Relaxed structures: CaLa3Ti4O12

One point defect at a time was put into CaLa3Ti4O12: O vacancy (site 1 of 8); O vacancy (site 2 of 8); O vacancy (site 6 of 8). The perfect cell has 40 atoms. Its lattice was held, and the atoms relaxed.

CaLa3Ti4O12 (Pm), relaxed in r2SCAN:
{"group": "Pm", "cell": {"a": 5.521, "b": 7.845, "c": 5.554, "beta": 90.07}, "sites": [["Ca", "1a", 0.9973, 0, 0.9974], ["La", "1a", 0.4871, 0, 0.4928], ["La", "1b", 0.4988, 0.5, 0.4249], ["La", "1b", 0.9895, 0.5, 0.929], ["O", "1a", 0.5638, 0, 0.9558], ["O", "1a", 0.9325, 0, 0.4352], ["O", "1b", 0.0542, 0.5, 0.4755], ["O", "1b", 0.4313, 0.5, 0.962], ["O", "2c", 0.2047, 0.2112, 0.7467], ["O", "2c", 0.28, 0.2223, 0.2463], ["O", "2c", 0.7047, 0.2805, 0.6723], ["O", "2c", 0.7767, 0.2875, 0.1763], ["Ti", "2c", 0.492, 0.2458, 0.9593], ["Ti", "2c", 0.9932, 0.2465, 0.4599]]}

CaLa3Ti4O12 (Pm), relaxed in PBEsol:
{"group": "Pm", "cell": {"a": 5.48, "b": 7.795, "c": 5.527, "beta": 90.09}, "sites": [["Ca", "1a", 0.9971, 0, 0.9989], ["La", "1a", 0.4867, 0, 0.4954], ["La", "1b", 0.4992, 0.5, 0.4221], ["La", "1b", 0.9891, 0.5, 0.9263], ["O", "1a", 0.5641, 0, 0.9551], ["O", "1a", 0.9322, 0, 0.4346], ["O", "1b", 0.0543, 0.5, 0.4758], ["O", "1b", 0.4315, 0.5, 0.9625], ["O", "2c", 0.2032, 0.211, 0.7482], ["O", "2c", 0.2818, 0.2225, 0.248], ["O", "2c", 0.7034, 0.2807, 0.6712], ["O", "2c", 0.778, 0.2881, 0.1752], ["Ti", "2c", 0.4919, 0.2462, 0.9594], ["Ti", "2c", 0.9932, 0.2469, 0.4598]]}

A neutral O vacancy (site 1 of 8) in CaLa3Ti4O12 (Pm), 40-atom cell, relaxed in r2SCAN:
39
Lattice="-5.5167 0 -5.5522 5.525 0 -5.5567 0 -7.8445 0" pbc="T T T"
La 0.078 -3.922 -10.767
O -1.126 -6.188 -9.699
O -1.126 -1.657 -9.699
O 1.65 -5.734 -9.296
O 1.65 -2.11 -9.296
O -0.239 -3.922 -8.258
La -2.675 0 -8.285
La 2.809 0 -8.267
Ti 0.042 -5.908 -8.119
Ti 0.042 -1.937 -8.119
La -2.716 -3.922 -7.914
La 2.734 -3.922 -7.929
O 0.361 0 -7.919
O -1.546 -6.064 -6.926
O 3.986 -6.102 -6.922
O -1.546 -1.78 -6.926
O 3.986 -1.743 -6.922
O -4.286 -5.668 -6.514
O 1.239 -5.562 -6.539
O 1.239 -2.283 -6.539
O -4.286 -2.176 -6.514
Ca 0.01 0 -5.517
O 3.164 -3.922 -5.355
Ti -2.696 -5.922 -5.331
Ti 2.808 -5.913 -5.33
O -2.434 -3.922 -5.309
Ti -2.696 -1.922 -5.331
Ti 2.808 -1.932 -5.33
O 2.403 0 -5.31
La 0.05 -3.922 -5.127
O -1.124 -6.178 -4.159
O -1.124 -1.667 -4.159
O 1.631 -5.619 -3.734
O 1.631 -2.226 -3.734
Ti 0.034 -5.91 -2.554
O -0.287 -3.922 -2.583
Ti 0.034 -1.934 -2.554
O 0.395 0 -2.444
Ca -0.003 0 -0.021

A neutral O vacancy (site 1 of 8) in CaLa3Ti4O12 (Pm), 40-atom cell, relaxed in PBEsol:
39
Lattice="-5.4745 0 -5.5236 5.485 0 -5.5302 0 -7.795 0" pbc="T T T"
La 0.084 -3.897 -10.709
O -1.111 -6.153 -9.658
O -1.111 -1.642 -9.658
O 1.646 -5.705 -9.247
O 1.646 -2.09 -9.247
La -2.653 0 -8.257
O -0.231 -3.897 -8.228
La 2.794 0 -8.228
Ti 0.043 -5.868 -8.081
Ti 0.043 -1.927 -8.081
La -2.689 -3.897 -7.865
La 2.708 -3.897 -7.875
O 0.366 0 -7.876
O 3.947 -6.061 -6.895
O -1.54 -6.025 -6.901
O -1.54 -1.77 -6.901
O 3.947 -1.734 -6.895
O -4.258 -5.633 -6.475
O 1.224 -5.517 -6.503
O 1.224 -2.278 -6.503
O -4.258 -2.162 -6.475
Ca 0.001 0 -5.5
Ti -2.672 -5.875 -5.306
Ti 2.787 -5.873 -5.305
O -2.42 -3.897 -5.284
O 3.143 -3.897 -5.33
Ti -2.672 -1.92 -5.306
Ti 2.787 -1.922 -5.305
O 2.378 0 -5.284
La 0.052 -3.897 -5.082
O -1.108 -6.141 -4.143
O -1.108 -1.654 -4.143
O 1.626 -5.58 -3.71
O 1.626 -2.215 -3.71
O -0.286 -3.897 -2.566
Ti 0.034 -5.87 -2.54
Ti 0.034 -1.925 -2.54
O 0.397 0 -2.422
Ca 0.007 0 -0.023

A neutral O vacancy (site 2 of 8) in CaLa3Ti4O12 (Pm), 40-atom cell, relaxed in r2SCAN:
39
Lattice="-5.5167 0 -5.5522 5.525 0 -5.5567 0 -7.8445 0" pbc="T T T"
Ca 0.026 0 -11.071
La 0.029 -3.922 -10.718
O -1.119 -6.162 -9.703
O -1.119 -1.683 -9.703
O 1.639 -5.694 -9.282
O 1.639 -2.15 -9.282
La -2.678 0 -8.286
O -0.233 -3.922 -8.169
Ti 0.026 -5.921 -8.117
Ti 0.026 -1.923 -8.117
La 2.758 -3.922 -7.961
La -2.735 -3.922 -7.881
O -1.537 -6.107 -6.931
O 3.984 -6.092 -6.918
O 3.984 -1.753 -6.918
O -1.537 -1.737 -6.931
O 1.218 -5.699 -6.541
O -4.28 -5.557 -6.531
O -4.28 -2.287 -6.531
O 1.218 -2.146 -6.541
Ca 0.041 0 -5.509
O 3.081 -3.922 -5.403
Ti -2.703 -5.915 -5.325
Ti 2.805 -5.915 -5.342
O -2.361 -3.922 -5.301
Ti -2.703 -1.93 -5.325
Ti 2.805 -1.929 -5.342
O -3.125 0 -5.328
O 2.425 0 -5.283
La 0.108 -3.922 -5.165
O -1.127 -6.192 -4.146
O -1.127 -1.652 -4.146
O 1.634 -5.625 -3.738
O 1.634 -2.22 -3.738
O -0.319 -3.922 -2.661
La -2.689 0 -2.744
Ti 0.037 -5.91 -2.552
Ti 0.037 -1.934 -2.552
O 0.383 0 -2.406

A neutral O vacancy (site 2 of 8) in CaLa3Ti4O12 (Pm), 40-atom cell, relaxed in PBEsol:
39
Lattice="-5.4745 0 -5.5236 5.485 0 -5.5302 0 -7.795 0" pbc="T T T"
Ca 0.036 0 -11.008
La 0.019 -3.897 -10.654
O -1.104 -6.121 -9.665
O -1.104 -1.674 -9.665
O 1.636 -5.662 -9.23
O 1.636 -2.133 -9.23
La -2.657 0 -8.262
Ti 0.026 -5.873 -8.079
O -0.227 -3.897 -8.131
Ti 0.026 -1.922 -8.079
La 2.737 -3.897 -7.915
La -2.716 -3.897 -7.82
O -1.534 -6.07 -6.905
O 3.946 -6.047 -6.895
O -1.534 -1.724 -6.905
O 3.946 -1.748 -6.895
O 1.201 -5.666 -6.506
O -4.253 -5.512 -6.49
O -4.253 -2.283 -6.49
O 1.201 -2.129 -6.506
Ca 0.039 0 -5.501
O 3.046 -3.897 -5.385
Ti -2.68 -5.874 -5.297
Ti 2.783 -5.875 -5.318
O -2.336 -3.897 -5.271
Ti -2.68 -1.921 -5.297
Ti 2.783 -1.92 -5.318
O -3.101 0 -5.293
O 2.401 0 -5.258
La 0.121 -3.897 -5.124
O -1.107 -6.158 -4.131
O -1.107 -1.637 -4.131
O 1.63 -5.587 -3.712
O 1.63 -2.208 -3.712
O -0.316 -3.897 -2.653
La -2.65 0 -2.745
Ti 0.039 -5.87 -2.537
Ti 0.039 -1.925 -2.537
O 0.382 0 -2.38

A neutral O vacancy (site 6 of 8) in CaLa3Ti4O12 (Pm), 40-atom cell, relaxed in r2SCAN:
39
Lattice="-5.5167 0 -5.5522 5.525 0 -5.5567 0 -7.8445 0" pbc="T T T"
Ca 0.048 -0.053 -11.029
La 0.048 -3.951 -10.732
O -1.129 -6.192 -9.705
O -1.142 -1.671 -9.698
O 1.635 -5.627 -9.302
O 1.618 -2.195 -9.309
La -2.715 -7.836 -8.299
O -0.306 -3.928 -8.186
Ti 0.05 -5.913 -8.115
Ti 0.036 -1.937 -8.117
O 0.386 -0.002 -8.003
La -2.753 -3.915 -7.915
La 2.779 -3.9 -7.931
O -1.496 -6.121 -6.888
O 3.965 -1.761 -6.929
O -1.549 -1.722 -6.93
O 1.294 -5.596 -6.576
O -4.25 -5.569 -6.55
O -4.282 -2.26 -6.533
O 1.218 -2.25 -6.526
Ca 0.006 -0.01 -5.571
O 2.445 -7.83 -5.374
O -3.096 -7.84 -5.306
Ti -2.704 -5.918 -5.326
Ti 2.823 -5.91 -5.328
O -2.349 -3.919 -5.35
O 3.122 -3.926 -5.331
Ti -2.71 -1.926 -5.326
Ti 2.798 -1.927 -5.329
La 0.078 -3.948 -5.163
O -1.155 -6.192 -4.084
O -1.121 -1.655 -4.145
O 1.619 -5.66 -3.753
O 1.63 -2.149 -3.729
La -2.671 -7.832 -2.724
O -0.291 -3.926 -2.642
Ti 0.046 -5.906 -2.528
Ti 0.038 -1.93 -2.548
O 0.312 -7.827 -2.343

A neutral O vacancy (site 6 of 8) in CaLa3Ti4O12 (Pm), 40-atom cell, relaxed in PBEsol:
39
Lattice="-5.4745 0 -5.5236 5.485 0 -5.5302 0 -7.795 0" pbc="T T T"
Ca 0.047 -0.052 -10.985
La 0.05 -3.932 -10.669
O -1.11 -6.155 -9.662
O -1.124 -1.66 -9.658
O 1.615 -2.181 -9.257
O 1.636 -5.59 -9.249
La -2.695 -7.785 -8.272
O -0.301 -3.903 -8.151
Ti 0.053 -5.873 -8.075
Ti 0.035 -1.928 -8.078
O 0.388 -0.004 -7.961
La -2.729 -3.889 -7.858
La 2.752 -3.868 -7.879
O -1.487 -6.083 -6.859
O -1.548 -1.71 -6.907
O 3.925 -1.743 -6.906
O 1.288 -5.557 -6.543
O -4.218 -5.532 -6.512
O -4.256 -2.252 -6.492
O 1.201 -2.241 -6.488
Ca 0.003 -0.014 -5.555
O -3.073 -7.79 -5.274
O 2.423 -7.78 -5.34
Ti -2.68 -5.877 -5.3
Ti 2.802 -5.87 -5.298
O -2.329 -3.893 -5.326
O 3.098 -3.9 -5.312
Ti -2.689 -1.917 -5.3
Ti 2.777 -1.918 -5.303
La 0.084 -3.926 -5.119
O -1.138 -6.154 -4.068
O -1.105 -1.645 -4.133
O 1.614 -5.618 -3.728
O 1.624 -2.141 -3.703
La -2.651 -7.784 -2.73
O -0.294 -3.901 -2.625
Ti 0.05 -5.866 -2.516
Ti 0.037 -1.922 -2.533
O 0.309 -7.779 -2.331
